Relaxed structures: I4/m Ti5Se4(100) on Fd-3m SrPd2(110)

4 cells of Ti5Se4(100) on 3 of SrPd2(110), with [010] along [1-1-2]; the film is strained by −0.7% and −2.7% in the plane and +1.3% along its normal. The learned potential PET-MAD placed the film on the substrate, for up to three pairs of terminations. DFT then relaxed up to 6 Å on each side of the interface, with the rest of the substrate held and the rest of the film rigid, and the same atoms of each slab alone.

The interface (60 Pd, 48 Se, 30 Sr and 60 Ti atoms), relaxed in r2SCAN+rVV10:
198
Lattice="5.5391 7.8335 0 -11.0782 7.8335 0 0 0 43.2" pbc="T T F"
Sr 0.004 2.269 7.357
Sr -8.303 7.546 7.376
Sr -2.764 7.546 7.376
Sr 2.775 7.546 7.376
Sr -5.535 10.102 7.357
Sr 0.004 10.102 7.357
Pd -6.92 4.9 7.77
Pd -4.151 4.899 7.768
Pd -1.381 4.9 7.77
Pd 1.389 4.899 7.768
Pd -6.92 12.733 7.77
Pd -4.151 12.733 7.768
Pd -2.764 2.821 8.784
Pd -5.534 6.976 8.79
Pd 0.005 6.976 8.79
Pd -8.303 10.654 8.784
Pd -2.764 10.654 8.784
Pd -5.534 14.809 8.79
Pd -1.382 0.983 10.21
Pd -9.691 8.816 10.211
Pd -6.921 8.816 10.21
Pd -4.151 8.816 10.211
Pd -1.382 8.816 10.21
Pd 1.388 8.816 10.211
Sr 0.003 3.908 10.337
Sr -8.307 5.883 10.34
Sr -2.768 5.884 10.34
Sr 2.771 5.884 10.34
Sr -5.536 11.742 10.337
Sr 0.003 11.742 10.337
Pd -2.767 2.904 11.641
Pd -5.537 6.891 11.641
Pd 0.002 6.891 11.641
Pd -8.306 10.737 11.641
Pd -2.767 10.737 11.641
Pd -5.537 14.725 11.641
Sr 0 1.958 13.017
Pd -6.924 4.896 13.017
Pd -4.154 4.896 13.017
Pd -1.385 4.896 13.017
Pd 1.385 4.896 13.017
Sr -8.309 7.833 13.017
Sr -2.77 7.834 13.017
Sr 2.77 7.834 13.017
Sr -5.539 9.792 13.017
Sr 0 9.792 13.017
Pd -6.924 12.729 13.017
Pd -4.154 12.729 13.017
Pd -2.77 2.938 14.402
Pd -5.539 6.854 14.402
Pd 0 6.854 14.402
Pd -8.309 10.771 14.402
Pd -2.77 10.771 14.402
Pd -5.539 14.688 14.402
Sr -5.465 3.957 15.749
Sr 2.789 5.804 15.727
Pd -1.386 8.825 15.683
Pd 1.39 8.832 15.708
Sr -2.776 13.656 15.684
Pd -1.346 0.999 15.763
Sr -0.05 3.927 15.781
Pd -6.964 8.791 15.833
Pd -4.231 8.813 15.766
Pd -9.691 8.85 15.85
Sr -5.573 11.659 15.915
Sr -2.785 6.16 16.152
Pd -2.868 10.705 17.013
Pd -2.754 2.985 17.079
Pd 0.067 6.836 17.091
Pd -5.6 6.858 17.205
Pd -5.508 14.701 17.181
Pd -8.23 10.783 17.273
Sr 2.794 7.861 18.256
Pd -1.466 12.57 18.336
Sr -0.313 9.602 18.371
Pd -4.221 4.858 18.514
Pd -1.3 4.928 18.511
Pd 1.534 4.935 18.521
Sr -8.399 7.462 18.515
Pd -4.254 12.584 18.571
Sr 0.118 2.268 18.837
Pd -6.865 12.996 18.773
Sr -5.719 9.537 18.897
Pd -3.084 10.384 19.586
Pd -2.769 3.028 19.776
Pd 0.291 6.83 19.787
Pd -5.814 6.459 20.045
Sr -2.817 6.928 20.319
Pd -8.031 11.349 20.412
Pd -5.277 14.498 20.485
Se -9.04 9.09 20.91
Se 3.389 8.692 20.994
Se 0.453 10.827 21.029
Se -2.351 12.854 20.971
Ti 3.414 6.064 21.275
Ti -4.734 12.148 21.354
Ti 0.802 8.317 21.633
Ti -1.966 10.334 21.696
Ti -5.736 5.089 22.302
Ti -8.489 7.016 22.315
Ti -0.072 0.882 22.373
Ti -2.916 2.928 22.402
Se -6.929 11.979 22.783
Se 1.364 6.146 22.886
Se -4.185 10.096 22.929
Se -1.411 8.125 22.958
Ti -5.398 14.129 23.422
Ti 2.922 8.267 23.508
Ti -2.684 12.269 23.528
Ti 0.128 10.294 23.562
Se -3.857 4.664 24.036
Se -1.047 2.625 24.058
Se -6.651 6.609 24.102
Se -9.427 8.445 24.207
Ti 3.176 5.747 24.68
Ti -5.148 11.651 24.723
Ti 0.427 7.698 24.754
Ti -2.376 9.696 24.777
Ti -0.562 0.493 25.43
Ti -3.291 2.499 25.386
Ti -6.064 4.442 25.404
Ti -8.84 6.335 25.446
Se 1.825 3.843 25.759
Se -0.947 5.795 25.769
Se -3.716 7.762 25.773
Se -6.49 9.721 25.768
Se 2.571 7.827 26.132
Se -0.195 9.791 26.148
Se -5.758 13.705 26.116
Se -2.98 11.751 26.16
Ti -0.607 3.336 26.52
Ti -3.382 5.296 26.512
Ti -6.144 7.262 26.535
Ti -8.906 9.232 26.558
Ti 1.206 5.91 27.154
Ti -1.564 7.869 27.154
Ti -4.333 9.827 27.154
Ti -7.103 11.785 27.154
Se -0.025 1.226 27.855
Se -2.794 3.185 27.855
Se -5.564 5.143 27.855
Se -8.334 7.101 27.855
Ti 1.502 3.391 28.406
Ti -1.267 5.349 28.406
Ti -4.037 7.307 28.406
Ti -6.806 9.266 28.406
Se 3.029 5.554 28.959
Se 0.26 7.513 28.959
Se -2.51 9.471 28.959
Se -5.279 11.43 28.959
Ti -0.973 2.828 29.66
Ti -3.743 4.787 29.66
Ti -6.513 6.745 29.66
Ti -9.282 8.704 29.66
Ti 0.838 5.391 30.305
Ti -1.932 7.349 30.305
Ti -4.701 9.308 30.305
Ti -7.471 11.266 30.305
Se 3.2 8.732 30.637
Se 0.43 10.69 30.637
Se -2.34 12.648 30.637
Se -5.109 14.607 30.637
Se 1.181 2.939 31.038
Se -1.589 4.897 31.038
Se -4.358 6.856 31.038
Se -7.128 8.814 31.038
Ti 3.53 6.259 31.383
Ti 0.761 8.218 31.383
Ti -2.009 10.176 31.383
Ti -4.779 12.134 31.383
Ti -0.17 1.026 32.033
Ti -2.94 2.985 32.033
Ti -5.71 4.943 32.033
Ti -8.479 6.902 32.033
Se 1.328 6.081 32.748
Se -1.442 8.039 32.748
Se -4.212 9.997 32.748
Se -6.981 11.956 32.748
Ti 2.882 8.281 33.252
Ti 0.112 10.24 33.252
Ti -2.657 12.198 33.252
Ti -5.427 14.157 33.252
Se -1.123 2.616 33.867
Se -3.893 4.574 33.867
Se -6.662 6.533 33.867
Se -9.432 8.491 33.867
Ti 3.27 5.888 34.401
Ti 0.501 7.847 34.401
Ti -2.269 9.805 34.401
Ti -5.038 11.764 34.401
Ti 4.912 8.214 35.007
Ti 2.142 10.173 35.007
Ti -0.628 12.131 35.007
Ti -3.397 14.089 35.007
Se 2.564 7.827 35.934
Se -0.206 9.785 35.934
Se -2.975 11.744 35.934
Se -5.745 13.702 35.934

The strained slab of I4/m Ti5Se4(100) alone (48 Se and 60 Ti atoms), relaxed in r2SCAN+rVV10:
108
Lattice="5.5391 7.8335 0 -11.0782 7.8335 0 0 0 28.8" pbc="T T F"
Se 3.237 8.762 6.875
Se 0.468 10.72 6.875
Se -2.302 12.678 6.875
Se -5.072 14.636 6.875
Ti 3.64 6.394 7.738
Ti 0.87 8.352 7.738
Ti -1.899 10.31 7.738
Ti -4.669 12.268 7.738
Ti -0.229 0.921 8.404
Ti -2.999 2.88 8.404
Ti -5.768 4.838 8.403
Ti -8.538 6.797 8.404
Se 1.38 6.135 8.908
Se -1.39 8.093 8.907
Se -4.159 10.051 8.908
Se -6.929 12.01 8.907
Ti 2.913 8.302 9.515
Ti 0.143 10.26 9.515
Ti -2.627 12.219 9.515
Ti -5.396 14.177 9.515
Se -1.066 2.675 10.057
Se -3.835 4.634 10.058
Se -6.605 6.592 10.057
Se -9.374 8.551 10.058
Ti 3.174 5.734 10.745
Ti 0.404 7.693 10.745
Ti -2.365 9.651 10.745
Ti -5.135 11.609 10.745
Ti -0.515 0.517 11.386
Ti -3.284 2.476 11.386
Ti -6.054 4.434 11.386
Ti -8.823 6.393 11.386
Se 1.827 3.83 11.771
Se -0.942 5.789 11.771
Se -3.712 7.747 11.771
Se -6.481 9.706 11.771
Se 2.578 7.83 12.127
Se -0.191 9.788 12.127
Se -2.961 11.746 12.127
Se -5.73 13.705 12.127
Ti -0.601 3.331 12.513
Ti -3.371 5.29 12.514
Ti -6.14 7.248 12.513
Ti -8.91 9.206 12.514
Ti 1.217 5.906 13.146
Ti -1.553 7.864 13.146
Ti -4.322 9.822 13.146
Ti -7.092 11.781 13.146
Se -0.014 1.222 13.847
Se -2.783 3.18 13.847
Se -5.553 5.139 13.847
Se -8.323 7.097 13.847
Ti 1.513 3.386 14.398
Ti -1.256 5.344 14.398
Ti -4.026 7.303 14.398
Ti -6.795 9.261 14.398
Se 3.04 5.55 14.951
Se 0.271 7.508 14.951
Se -2.499 9.467 14.951
Se -5.268 11.425 14.951
Ti -0.962 2.824 15.652
Ti -3.732 4.782 15.652
Ti -6.502 6.741 15.652
Ti -9.271 8.699 15.652
Ti 0.849 5.386 16.297
Ti -1.921 7.345 16.297
Ti -4.69 9.303 16.297
Ti -7.46 11.261 16.297
Se 3.211 8.727 16.629
Se 0.441 10.685 16.629
Se -2.329 12.644 16.629
Se -5.098 14.602 16.629
Se 1.192 2.934 17.03
Se -1.578 4.893 17.03
Se -4.347 6.851 17.03
Se -7.117 8.809 17.03
Ti 3.541 6.255 17.375
Ti 0.772 8.213 17.375
Ti -1.998 10.171 17.375
Ti -4.768 12.13 17.375
Ti -0.159 1.022 18.025
Ti -2.929 2.98 18.025
Ti -5.699 4.939 18.025
Ti -8.468 6.897 18.025
Se 1.339 6.076 18.74
Se -1.431 8.034 18.74
Se -4.2 9.993 18.74
Se -6.97 11.951 18.74
Ti 2.893 8.277 19.244
Ti 0.123 10.235 19.244
Ti -2.646 12.194 19.244
Ti -5.416 14.152 19.244
Se -1.112 2.611 19.859
Se -3.882 4.57 19.859
Se -6.652 6.528 19.859
Se -9.421 8.486 19.859
Ti 3.281 5.884 20.393
Ti 0.512 7.842 20.393
Ti -2.258 9.8 20.393
Ti -5.027 11.759 20.393
Ti 4.923 8.21 20.999
Ti 2.153 10.168 20.999
Ti -0.616 12.126 20.999
Ti -3.386 14.085 20.999
Se 2.575 7.822 21.926
Se -0.195 9.781 21.926
Se -2.964 11.739 21.926
Se -5.734 13.698 21.926

The interface (60 Pd, 48 Se, 30 Sr and 60 Ti atoms), relaxed in r2SCAN+rVV10:
198
Lattice="5.5391 7.8335 0 -11.0782 7.8335 0 0 0 43.2" pbc="T T F"
Pd -2.764 2.936 6.922
Pd -8.303 10.77 6.922
Pd -2.764 10.77 6.922
Sr 0.005 3.667 7.85
Sr -8.306 6.102 7.856
Sr -2.767 6.102 7.856
Sr 2.773 6.102 7.856
Sr -5.535 11.501 7.85
Sr 0.005 11.501 7.85
Pd -9.697 8.784 8.28
Pd -6.916 8.784 8.279
Pd -4.158 8.784 8.28
Pd -1.377 8.784 8.279
Pd 1.381 8.784 8.28
Pd 4.163 8.784 8.279
Pd -5.536 6.761 9.395
Pd 0.003 6.761 9.395
Pd -5.536 14.595 9.395
Pd -2.767 2.98 9.533
Pd -8.307 10.813 9.533
Pd -2.768 10.813 9.533
Pd -6.919 4.908 10.82
Pd -4.158 4.908 10.819
Pd -1.38 4.908 10.82
Pd 1.381 4.908 10.819
Pd -6.919 12.742 10.82
Pd -4.158 12.742 10.819
Sr -0.002 1.971 10.876
Sr -8.309 7.804 10.87
Sr -2.77 7.804 10.87
Sr 2.769 7.804 10.87
Sr -5.541 9.805 10.876
Sr -0.002 9.805 10.876
Pd -2.77 2.938 12.223
Pd -5.539 6.854 12.223
Pd 0 6.854 12.223
Pd -8.309 10.771 12.223
Pd -2.77 10.771 12.223
Pd -5.539 14.688 12.223
Pd -1.385 0.979 13.608
Sr -5.539 3.917 13.608
Sr 0 3.917 13.608
Sr -8.309 5.875 13.608
Sr -2.77 5.875 13.608
Sr 2.77 5.875 13.608
Pd -9.694 8.813 13.608
Pd -6.924 8.813 13.608
Pd -4.154 8.813 13.608
Pd -1.385 8.813 13.608
Pd 1.385 8.813 13.608
Sr -5.539 11.75 13.608
Pd -2.782 2.957 14.921
Pd -5.55 14.695 14.939
Pd -0.032 6.827 14.972
Pd -5.52 6.894 14.989
Pd -8.3 10.797 14.986
Pd -2.753 10.778 14.986
Sr 0.02 1.914 16.303
Pd -6.894 4.952 16.334
Sr -8.188 7.929 16.347
Sr -2.859 7.912 16.341
Sr -0.007 9.729 16.285
Pd -4.131 12.797 16.272
Pd -4.133 4.938 16.387
Pd -1.408 4.868 16.361
Pd 1.359 4.891 16.387
Sr 2.745 7.727 16.418
Pd -6.961 12.796 16.374
Sr -5.531 10.155 16.766
Pd -2.755 2.837 17.567
Pd -0.07 6.784 17.725
Pd -2.731 10.865 17.747
Pd -5.546 14.715 17.653
Pd -5.532 6.969 17.755
Pd -8.305 10.858 17.771
Sr -0.014 11.728 18.919
Pd 1.348 8.639 18.978
Pd -9.713 8.805 19.026
Pd -1.33 8.858 18.989
Sr -3.085 13.668 18.965
Sr 0.02 3.85 19.067
Pd 4.169 8.719 19.155
Pd -6.927 8.884 19.244
Pd -4.113 8.966 19.171
Sr -2.792 6.246 19.277
Sr 3.129 5.929 19.517
Pd -3.01 2.762 20.128
Pd -8.383 10.932 20.55
Pd -2.392 10.943 20.495
Sr -5.335 10.991 21.119
Se 0.506 1.719 21.393
Se -4.987 5.668 21.425
Se -7.655 7.658 21.41
Se -1.777 4.362 21.531
Ti -1.905 1.467 22.044
Ti -10.055 7.162 22.084
Ti -1.958 13.007 22.101
Ti -4.395 3.288 22.198
Ti 0.288 3.793 22.824
Ti -8.394 9.764 22.798
Ti -5.556 7.659 22.888
Ti -2.969 5.944 23
Se 4.294 7.066 23.311
Se -1.215 10.936 23.404
Se 1.554 8.993 23.478
Se -4.074 12.885 23.503
Ti 0.316 1.361 24.011
Ti -2.407 3.361 23.968
Ti -5.28 5.296 24.05
Ti -8.043 7.224 24.015
Se -0.866 5.554 24.533
Se -6.468 9.445 24.521
Se 1.916 3.548 24.658
Se -3.735 7.552 24.679
Ti 3.389 8.604 25.23
Ti 0.566 10.595 25.265
Ti -2.161 12.509 25.258
Ti -5.009 14.535 25.252
Ti -0.348 3.41 25.892
Ti -3.088 5.356 25.903
Ti -5.947 7.325 25.932
Ti -8.637 9.233 25.933
Se 2.006 6.716 26.283
Se -0.773 8.673 26.286
Se -3.546 10.636 26.288
Se -6.311 12.593 26.287
Se -2.782 2.87 26.606
Se -8.359 6.768 26.634
Se -0.012 0.939 26.655
Se -5.551 4.848 26.668
Ti -0.431 6.208 27.023
Ti -5.98 10.124 27.014
Ti 2.347 4.26 27.055
Ti -3.199 8.194 27.064
Ti 4.154 6.83 27.665
Ti 1.384 8.788 27.665
Ti -1.385 10.747 27.665
Ti -4.155 12.705 27.665
Se 0.154 4.105 28.366
Se -2.616 6.063 28.366
Se -5.386 8.021 28.366
Se -8.155 9.98 28.366
Ti 1.681 6.269 28.918
Ti -1.089 8.227 28.918
Ti -3.858 10.185 28.918
Ti -6.628 12.144 28.918
Se 3.208 8.432 29.47
Se 0.438 10.391 29.47
Se -2.331 12.349 29.47
Se -5.101 14.308 29.47
Ti 1.975 3.748 30.171
Ti -0.795 5.707 30.171
Ti -3.564 7.665 30.171
Ti -6.334 9.623 30.171
Ti 3.786 6.311 30.816
Ti 1.016 8.269 30.816
Ti -1.753 10.228 30.816
Ti -4.523 12.186 30.816
Se 0.609 1.818 31.148
Se -2.161 3.776 31.148
Se -4.931 5.735 31.148
Se -7.7 7.693 31.148
Se 1.359 5.817 31.549
Se -1.41 7.776 31.549
Se -4.18 9.734 31.549
Se -6.949 11.692 31.549
Ti -1.83 1.304 31.894
Ti -4.6 3.262 31.894
Ti -7.37 5.221 31.894
Ti -10.139 7.179 31.894
Ti 0.008 3.905 32.544
Ti -2.762 5.863 32.544
Ti -5.531 7.821 32.544
Ti -8.301 9.78 32.544
Se 4.276 7 33.259
Se 1.506 8.959 33.259
Se -1.263 10.917 33.259
Se -4.033 12.876 33.259
Ti 0.291 1.368 33.763
Ti -2.479 3.326 33.763
Ti -5.248 5.285 33.763
Ti -8.018 7.243 33.763
Se 1.825 3.536 34.378
Se -0.945 5.494 34.378
Se -3.714 7.453 34.378
Se -6.484 9.411 34.378
Ti 3.449 8.767 34.912
Ti 0.679 10.725 34.912
Ti -2.09 12.683 34.912
Ti -4.86 14.642 34.912
Ti -0.449 3.259 35.518
Ti -3.219 5.217 35.518
Ti -5.988 7.176 35.518
Ti -8.758 9.134 35.518
Se -0.027 0.913 36.445
Se -2.797 2.872 36.445
Se -5.566 4.83 36.445
Se -8.336 6.788 36.445

The interface (60 Pd, 48 Se, 30 Sr and 60 Ti atoms), relaxed in r2SCAN+rVV10:
198
Lattice="5.5391 7.8335 0 -11.0782 7.8335 0 0 0 43.2" pbc="T T F"
Pd -2.766 2.893 7.16
Pd -5.538 6.907 7.16
Pd 0.001 6.907 7.16
Pd -8.305 10.726 7.16
Pd -2.766 10.726 7.16
Pd -5.538 14.74 7.16
Sr 0.004 3.73 7.997
Sr -8.306 6.065 8.004
Sr -2.767 6.065 8.004
Sr 2.772 6.065 8.004
Sr -5.535 11.563 7.997
Sr 0.004 11.563 7.997
Pd -1.383 0.982 8.543
Pd -9.69 8.815 8.544
Pd -6.923 8.815 8.543
Pd -4.151 8.815 8.544
Pd -1.384 8.815 8.543
Pd 1.388 8.815 8.544
Pd -2.768 2.991 9.788
Pd -5.536 6.803 9.786
Pd 0.003 6.803 9.786
Pd -8.307 10.824 9.788
Pd -2.768 10.824 9.788
Pd -5.536 14.637 9.786
Sr -0.002 2.003 11.111
Pd -6.923 4.898 11.11
Pd -4.155 4.897 11.11
Pd -1.384 4.898 11.11
Pd 1.385 4.897 11.11
Sr -8.309 7.792 11.111
Sr -2.77 7.792 11.111
Sr 2.769 7.792 11.111
Sr -5.541 9.836 11.111
Sr -0.002 9.836 11.111
Pd -6.923 12.731 11.11
Pd -4.155 12.731 11.11
Pd -2.77 2.938 12.495
Pd -5.539 6.854 12.495
Pd 0 6.854 12.495
Pd -8.309 10.771 12.495
Pd -2.77 10.771 12.495
Pd -5.539 14.688 12.495
Pd -1.385 0.979 13.88
Sr -5.539 3.917 13.88
Sr 0 3.917 13.88
Sr -8.309 5.875 13.88
Sr -2.77 5.875 13.88
Sr 2.77 5.875 13.88
Pd -9.694 8.813 13.88
Pd -6.924 8.813 13.88
Pd -4.154 8.813 13.88
Pd -1.385 8.813 13.88
Pd 1.385 8.813 13.88
Sr -5.539 11.75 13.88
Pd -8.331 10.765 15.217
Pd -5.508 14.743 15.19
Pd -2.771 2.973 15.283
Pd -5.553 6.914 15.324
Pd -0.021 6.852 15.302
Pd -2.758 10.731 15.272
Pd -6.888 12.749 16.399
Sr 0.012 9.698 16.549
Pd -4.149 12.745 16.505
Pd -6.924 4.909 16.617
Pd 1.373 4.903 16.598
Sr -2.877 7.777 16.646
Sr 2.796 7.867 16.558
Sr -8.226 7.957 16.582
Pd -4.147 4.92 16.68
Sr -0.037 2.124 16.761
Pd -1.389 4.944 16.75
Sr -5.568 10.151 17.376
Pd -5.487 14.913 17.841
Pd -8.417 10.73 17.932
Pd -2.666 10.63 18
Pd -2.714 2.994 18.088
Pd -5.538 6.843 18.179
Pd 0.137 6.34 18.552
Sr 3.283 5.586 18.939
Sr -3.214 13.57 19.064
Pd 1.49 8.69 19.16
Sr -0.061 11.711 19.154
Pd -1.315 8.471 19.26
Pd -1.25 1.024 19.544
Pd -9.5 8.75 19.503
Pd -4.029 8.731 19.592
Sr -2.709 5.81 19.712
Sr 0.275 3.49 20.223
Pd -7.567 10.653 20.424
Se -2.639 11.475 21.098
Se -5.41 13.419 21.09
Se 2.959 7.49 21.177
Sr -6.619 7.92 21.182
Se 0.165 9.619 21.209
Ti 0.488 7.086 21.415
Ti -2.327 9.022 21.579
Ti -5.136 10.967 21.689
Ti 3.312 5.048 21.953
Ti 5.182 7.723 22.371
Ti 2.342 9.619 22.43
Ti -0.549 11.573 22.617
Ti -3.309 13.419 22.614
Se -1.668 6.933 22.934
Se 1.012 5.009 23.025
Se -4.425 8.883 23.104
Se -7.236 10.724 23.181
Ti 2.595 7.131 23.69
Ti -0.141 9.045 23.683
Ti -2.944 11.021 23.689
Ti -5.734 12.975 23.677
Se -1.351 1.476 24.177
Se -4.117 3.423 24.221
Se -9.694 7.37 24.213
Se -6.925 5.431 24.28
Ti 2.878 4.579 24.907
Ti 0.101 6.57 24.876
Ti -2.604 8.503 24.895
Ti -5.388 10.447 24.963
Ti 4.721 7.188 25.559
Ti 1.988 9.12 25.555
Ti -0.786 11.097 25.571
Ti -3.61 13.059 25.574
Se 1.537 2.666 25.927
Se -1.227 4.627 25.922
Se -3.989 6.583 25.917
Se -6.768 8.539 25.938
Se 2.277 6.66 26.293
Se -0.457 8.633 26.307
Se -3.219 10.582 26.317
Se -6.035 12.547 26.306
Ti -0.893 2.155 26.655
Ti -3.656 4.12 26.671
Ti -6.419 6.089 26.687
Ti -9.204 8.04 26.667
Ti 0.929 4.738 27.306
Ti -1.84 6.697 27.306
Ti -4.61 8.655 27.306
Ti -7.379 10.613 27.306
Se 5.238 7.888 28.007
Se 2.468 9.846 28.007
Se -0.301 11.805 28.007
Se -3.071 13.763 28.007
Ti 1.226 2.219 28.558
Ti -1.544 4.177 28.558
Ti -4.313 6.135 28.558
Ti -7.083 8.094 28.558
Se 2.753 4.382 29.111
Se -0.017 6.341 29.111
Se -2.786 8.299 29.111
Se -5.556 10.257 29.111
Ti -1.25 1.656 29.812
Ti -4.02 3.615 29.812
Ti -6.789 5.573 29.812
Ti -9.559 7.531 29.812
Ti 0.561 4.219 30.457
Ti -2.208 6.177 30.457
Ti -4.978 8.136 30.457
Ti -7.747 10.094 30.457
Se 2.923 7.56 30.789
Se 0.153 9.518 30.789
Se -2.616 11.476 30.789
Se -5.386 13.435 30.789
Se 0.905 1.767 31.189
Se -1.865 3.725 31.189
Se -4.635 5.684 31.189
Se -7.404 7.642 31.189
Ti 3.254 5.087 31.534
Ti 0.484 7.046 31.534
Ti -2.286 9.004 31.534
Ti -5.055 10.962 31.534
Ti 5.092 7.688 32.185
Ti 2.322 9.646 32.185
Ti -0.447 11.605 32.185
Ti -3.217 13.563 32.185
Se 1.051 4.909 32.9
Se -1.719 6.867 32.9
Se -4.488 8.825 32.9
Se -7.258 10.784 32.9
Ti 2.605 7.109 33.404
Ti -0.164 9.068 33.404
Ti -2.934 11.026 33.404
Ti -5.704 12.985 33.404
Se -1.4 1.444 34.019
Se -4.17 3.402 34.019
Se -6.939 5.361 34.019
Se -9.709 7.319 34.019
Ti 2.994 4.716 34.553
Ti 0.224 6.675 34.553
Ti -2.545 8.633 34.553
Ti -5.315 10.591 34.553
Ti 4.635 7.042 35.158
Ti 1.866 9.001 35.158
Ti -0.904 10.959 35.158
Ti -3.674 12.917 35.158
Se 2.287 6.655 36.086
Se -0.482 8.613 36.086
Se -3.252 10.572 36.086
Se -6.021 12.53 36.086
